Relaxed structures: P63/mmc C(0001) on P21/m HfS3(001)

15 cells of C(0001) on 4 of HfS3(001), with [11-20] along [010]; the film is strained by −2.5% and −4.2% in the plane and −1.2% along its normal. The learned potential PET-MAD placed the film on the substrate, for up to three pairs of terminations. DFT then relaxed up to 6 Å on each side of the interface, with the rest of the substrate held and the rest of the film rigid, and the same atoms of each slab alone.

The interface (C120Hf24S72), relaxed in r2SCAN+rVV10:
216
Lattice="-7.1818 0 0 -3.5909 -10.1914 0 0 0 51.2" pbc="T T F"
S -9.88 -8.275 6.609
S -6.289 -8.275 6.609
S -6.282 -5.255 6.6
S -2.692 -5.255 6.6
S -6.289 -3.179 6.609
S -2.698 -3.179 6.609
S -6.282 -0.159 6.6
S -2.692 -0.159 6.6
Hf -8.081 -9.314 8.159
Hf -4.49 -9.314 8.159
Hf -8.081 -4.219 8.159
Hf -4.49 -4.219 8.159
S -8.081 -6.766 9.059
S -4.49 -6.766 9.059
S -4.49 -1.671 9.059
S -0.899 -1.671 9.059
S -9.876 -9.317 10.007
S -6.285 -9.317 10.007
S -6.285 -4.221 10.007
S -2.694 -4.221 10.007
Hf -6.284 -6.768 10.904
Hf -2.693 -6.768 10.904
Hf -6.284 -1.672 10.904
Hf -2.693 -1.672 10.904
S -8.079 -7.812 12.449
S -4.489 -7.812 12.449
S -8.079 -2.716 12.449
S -4.489 -2.716 12.449
S -8.079 -5.739 12.465
S -4.489 -5.739 12.465
S -4.489 -0.643 12.465
S -0.898 -0.643 12.465
S -9.875 -9.167 15.507
S -6.284 -9.167 15.507
S -6.284 -7.094 15.523
S -2.693 -7.094 15.523
S -6.284 -4.071 15.507
S -2.693 -4.071 15.507
S -6.284 -1.998 15.523
S -2.693 -1.998 15.523
Hf -8.079 -8.138 17.068
Hf -4.489 -8.138 17.068
Hf -8.079 -3.042 17.068
Hf -4.489 -3.042 17.068
S -8.079 -5.589 17.969
S -4.489 -5.589 17.969
S -4.489 -0.493 17.969
S -0.898 -0.493 17.969
S -9.875 -8.138 18.921
S -6.284 -8.138 18.921
S -6.284 -3.043 18.921
S -2.693 -3.043 18.921
Hf -6.284 -5.589 19.823
Hf -2.693 -5.589 19.823
Hf -6.284 -0.494 19.823
Hf -2.693 -0.494 19.823
S -8.079 -9.656 21.383
S -4.489 -9.656 21.383
S -8.08 -6.633 21.368
S -4.489 -6.633 21.368
S -8.079 -4.561 21.383
S -4.489 -4.561 21.383
S -4.489 -1.538 21.368
S -0.898 -1.538 21.368
S -9.875 -7.988 24.426
S -6.284 -7.988 24.426
S -6.284 -5.915 24.441
S -2.693 -5.915 24.441
S -6.284 -2.892 24.426
S -2.693 -2.892 24.426
S -6.284 -0.819 24.441
S -2.693 -0.819 24.441
Hf -8.079 -6.959 25.987
Hf -4.489 -6.959 25.987
Hf -4.489 -1.863 25.987
Hf -0.898 -1.863 25.987
S -8.081 -9.509 26.897
S -4.488 -9.509 26.897
S -8.079 -4.407 26.892
S -4.49 -4.407 26.892
S -6.284 -6.959 27.84
S -2.693 -6.958 27.84
S -6.284 -1.862 27.848
S -2.694 -1.862 27.848
Hf -6.285 -4.402 28.748
Hf -2.694 -4.399 28.747
Hf -9.875 -9.512 28.755
Hf -6.284 -9.515 28.753
S -8.076 -8.458 30.281
S -4.493 -8.46 30.285
S -8.085 -5.455 30.273
S -4.485 -5.457 30.27
S -8.078 -3.376 30.329
S -4.491 -3.377 30.332
S -4.49 -0.347 30.338
S -0.897 -0.349 30.336
C -6.108 -7.262 33.342
C -3.717 -7.261 33.348
C -7.306 -6.566 33.34
C -4.912 -6.564 33.338
C -2.523 -6.563 33.328
C -8.507 -7.259 33.351
C -7.305 -5.193 33.548
C -2.52 -5.191 33.536
C -8.503 -8.624 33.599
C -6.108 -8.628 33.581
C -3.715 -8.625 33.593
C -4.91 -5.195 33.551
C -8.505 -4.524 33.733
C -6.106 -4.527 33.739
C -3.715 -4.522 33.735
C -9.701 -9.29 33.794
C -7.305 -9.291 33.792
C -4.911 -9.291 33.79
C -6.109 -3.192 34.114
C -3.718 -3.19 34.113
C -1.321 -3.192 34.113
C -2.519 -2.511 34.247
C -6.112 -0.436 34.158
C -3.716 -0.436 34.158
C -1.324 -0.435 34.157
C -7.305 -2.51 34.25
C -4.914 -2.507 34.252
C -7.31 -1.122 34.274
C -4.914 -1.12 34.276
C -2.52 -1.124 34.27
C -9.685 -7.18 36.782
C -7.292 -7.18 36.786
C -4.897 -7.18 36.785
C -8.489 -6.488 36.779
C -6.095 -6.487 36.777
C -3.7 -6.488 36.781
C -9.686 -8.544 37.018
C -7.289 -8.546 37.018
C -4.897 -8.545 37.017
C -8.489 -5.123 37.005
C -6.094 -5.122 37.004
C -3.704 -5.122 37.005
C -8.488 -9.211 37.209
C -6.093 -9.214 37.211
C -3.701 -9.212 37.21
C -7.292 -4.457 37.192
C -4.899 -4.453 37.192
C -2.505 -4.458 37.19
C -7.29 -3.117 37.534
C -4.896 -3.114 37.534
C -2.502 -3.118 37.534
C -7.292 -0.362 37.547
C -4.898 -0.361 37.548
C -6.094 -2.432 37.649
C -3.698 -2.432 37.648
C -1.305 -2.432 37.647
C -2.505 -0.362 37.55
C -6.095 -1.048 37.656
C -3.702 -1.048 37.654
C -1.308 -1.047 37.655
C -9.684 -9.777 40.758
C -7.29 -9.777 40.758
C -4.896 -9.777 40.758
C -8.487 -9.102 40.758
C -6.093 -9.102 40.758
C -3.699 -9.102 40.758
C -8.487 -7.739 40.758
C -6.093 -7.739 40.758
C -3.699 -7.739 40.758
C -7.29 -7.064 40.758
C -4.896 -7.064 40.758
C -2.502 -7.064 40.758
C -7.29 -5.7 40.758
C -4.896 -5.7 40.758
C -2.502 -5.7 40.758
C -8.487 -5.026 40.758
C -6.093 -5.026 40.758
C -3.699 -5.026 40.758
C -6.093 -3.662 40.758
C -3.699 -3.662 40.758
C -1.305 -3.662 40.758
C -7.29 -2.987 40.758
C -4.896 -2.987 40.758
C -2.502 -2.987 40.758
C -7.29 -1.624 40.758
C -4.896 -1.624 40.758
C -2.502 -1.624 40.758
C -6.093 -0.949 40.758
C -3.699 -0.949 40.758
C -1.305 -0.949 40.758
C -8.516 -9.131 44.297
C -6.122 -9.131 44.297
C -3.728 -9.131 44.297
C -9.713 -8.456 44.295
C -7.319 -8.456 44.295
C -4.925 -8.456 44.295
C -7.319 -7.092 44.297
C -4.925 -7.092 44.297
C -2.531 -7.092 44.297
C -8.516 -6.418 44.295
C -6.122 -6.418 44.295
C -3.728 -6.418 44.295
C -8.516 -5.054 44.297
C -6.122 -5.054 44.297
C -3.728 -5.054 44.297
C -7.319 -4.38 44.295
C -4.925 -4.38 44.295
C -2.531 -4.38 44.295
C -7.319 -3.016 44.297
C -4.925 -3.016 44.297
C -2.531 -3.016 44.297
C -6.122 -2.341 44.295
C -3.728 -2.341 44.295
C -1.335 -2.341 44.295
C -6.122 -0.977 44.297
C -3.728 -0.977 44.297
C -1.334 -0.977 44.297
C -4.925 -0.303 44.295
C -2.531 -0.303 44.295
C -0.138 -0.303 44.295
